Relaxed surfaces of Ag2MgPbS4 (I-4)

Miller indices refer to the conventional cell with roughly a = 5.9 Å, c = 11.4 Å. A slab's termination, or an adsorbate's site, needn't be the most stable one. Unless it was free, the lattice is the bulk crystal's, which may come from another functional.

A (100) slab (8 Ag, 4 Mg, 4 Pb and 16 S atoms), relaxed in r2SCAN:
32
Lattice="5.8696 0 0 0 11.4443 0 0 0 26.0984" pbc="T T F"
S 5.09 10.799 7.185
S 0.839 0.706 7.397
Pb 5.328 2.923 8.271
Mg 2.996 11.387 8.656
Ag 5.339 9.149 8.929
Ag 2.902 5.535 9.789
S 1.656 9.856 10.04
S 4.191 1.453 10.091
S 1.096 4.073 10.083
S 4.567 7.174 10.196
Ag 0.05 11.443 11.213
Ag 2.844 2.956 11.608
Mg 0.05 5.639 11.611
Pb 2.977 8.547 11.736
S 1.422 1.275 13.021
S 4.458 10.118 13.031
S 4.347 4.396 13.067
S 1.512 6.998 13.077
Pb 5.827 2.824 14.363
Ag 0.09 8.678 14.49
Mg 2.885 11.361 14.487
Ag 2.884 5.721 14.886
S 4.238 1.452 15.903
S 4.613 7.175 16.007
S 1.839 9.795 16.015
S 1.279 4.134 16.058
Ag 0.032 11.257 16.31
Ag 3.465 3.427 17.169
Mg 5.809 5.665 17.443
Pb 3.477 8.645 17.827
S 2.096 6.428 18.701
S 3.714 5.077 18.913

A (100) slab (8 Ag, 4 Mg, 4 Pb and 16 S atoms), relaxed in r2SCAN with the first 16 atoms held:
32
Lattice="5.8696 0 0 0 11.4443 0 0 0 27.5962" pbc="T T F"
S 4.372 1.389 11.565
S 1.42 4.333 11.643
S 1.515 10.055 11.582
S 4.433 7.111 11.659
Ag 0 0 13.08
Ag 2.935 2.861 13.08
Mg 0 5.722 13.08
Pb 2.935 8.583 13.08
S 4.449 4.333 14.517
S 1.437 7.111 14.5
S 1.498 1.389 14.594
S 4.355 10.055 14.577
Mg 2.935 0 16.014
Pb 0 2.861 16.014
Ag 2.935 5.722 16.014
Ag 0 8.583 16.014
Ag 5.779 11.326 8.622
S 3.932 9.868 8.654
S 1.485 1.635 8.751
Pb 5.603 3.128 9.954
Mg 2.895 0.093 10.082
Ag 5.456 9.147 10.378
Ag 3.514 5.055 10.744
S 4.439 1.375 17.456
S 1.447 10.196 17.505
S 1.259 4.374 17.555
S 4.659 7.076 17.605
Pb 2.219 7.831 18.112
Ag 3.29 3.223 18.509
Mg 5.617 5.476 19.178
S 3.476 4.804 20.406
S 1.956 6.215 20.438

A (112) slab (8 Ag, 4 Mg, 4 Pb and 16 S atoms), relaxed in r2SCAN with the first 8 atoms held:
32
Lattice="7.0689 0 0 0 8.3009 0 0 0 27.8538" pbc="T T F"
S 7.007 4.139 13.841
S 6.942 0.012 13.929
S 3.501 2.02 13.944
S 3.515 6.281 13.924
Mg 4.632 0 14.749
Pb 1.098 2.075 14.749
Ag 4.632 4.15 14.749
Ag 1.098 6.226 14.749
S 4.88 0.112 6.904
S 1.35 1.981 6.899
Pb 5.86 2.523 7.537
Mg 2.794 0.433 7.989
Ag 2.053 3.305 8.694
Ag 5.691 7.215 8.731
S 5.977 2.163 10.257
S 2.32 8.276 10.368
S 6.015 6.142 10.796
S 2.356 4.12 10.865
Ag 7.014 0.201 11.362
Ag 3.736 1.916 11.365
Mg 7.017 3.978 11.403
Pb 3.541 6.303 11.401
S 0.858 6.025 17.243
S 4.661 0.147 17.289
S 1.013 1.911 17.253
S 4.139 4.233 17.305
Ag 2.267 8.004 17.352
Ag 5.724 2.501 18.015
Mg 1.825 4.039 18.181
Pb 5.562 6.215 18.271
S 0.103 3.57 19.993
S 6.344 5.308 20.615

A (103) slab (8 Ag, 4 Mg, 4 Pb and 16 S atoms), relaxed in r2SCAN with the first 12 atoms held:
32
Lattice="5.8696 0 0 -2.9348 10.5005 0 0 0 26.7538" pbc="T T F"
Mg 2.935 3.776 11.208
S 1.498 5.723 11.599
Ag 2.935 7.796 12.008
S 1.42 9.803 12.459
Ag 0 1.315 12.808
S 4.372 3.342 13.147
Pb 0 5.335 13.607
S -1.42 7.393 14.025
Mg 0 9.355 14.407
S 1.498 0.802 14.797
Ag 2.935 2.874 15.206
S 1.42 4.881 15.658
S 1.518 6.597 7.343
Pb 2.013 4.119 7.731
S 1.403 10.441 8.383
Mg 2.56 8.333 8.574
S 4.216 4.242 9.182
Ag -0.532 2.043 9.295
Ag 0.157 6.07 9.402
S -1.391 8.081 9.995
Pb -0.06 10.213 10.434
S 1.484 1.827 10.744
Ag 3.314 6.646 16.138
S 1.607 8.819 16.237
Pb 0.011 0.433 16.837
S 4.528 2.499 17.185
Mg 0.04 4.519 17.696
Ag -0.026 9.456 17.816
S 3.829 5.791 18.376
Ag 2.416 2.243 18.621
S 1.243 0.11 19.004
S 2.184 4.63 19.093

A (213) slab (10 Ag, 5 Mg, 5 Pb and 20 S atoms), relaxed in r2SCAN with the first 16 atoms held:
40
Lattice="7.0689 0 0 2.4369 12.8966 0 0 0 25.474" pbc="T T F"
Mg 4.632 7.139 10.695
S 7.007 11.371 10.896
Pb 8.166 9.143 11.236
S 1.078 0.521 11.535
Ag 4.632 11.146 11.777
S 4.506 2.482 12.069
Ag 5.73 0.253 12.317
S 1.064 4.417 12.606
Mg 2.195 2.257 12.858
S 4.57 6.489 13.059
Pb 5.73 4.26 13.398
S 8.147 8.535 13.697
Ag 2.195 6.264 13.939
S 4.506 10.496 14.232
Ag 5.73 8.267 14.48
S 8.133 12.431 14.769
S 2.484 12.052 7.693
S 6.322 9.352 7.977
S 3.617 1.018 8.285
Ag 4.148 10.396 8.339
Mg 7.259 11.772 8.541
S 7.058 3.194 8.736
Pb 1.187 1.004 9.008
S 6.761 7.874 9.365
Ag 4.671 2.969 9.532
S 3.765 5.259 9.491
Ag 1.621 4.405 10.075
S 3.496 9.266 10.521
Mg 2.253 10.322 15.034
S 2.283 1.603 15.199
Ag 6.915 1.527 15.43
S 5.636 3.666 15.892
Ag 3.029 3.804 15.969
Pb 5.758 12.102 15.954
S 1.991 5.929 16.522
Mg 6.719 5.695 16.588
S 5.326 7.564 16.949
Ag 7.147 9.022 17.21
S 2.201 9.988 17.453
Pb 3.034 7.655 18.326
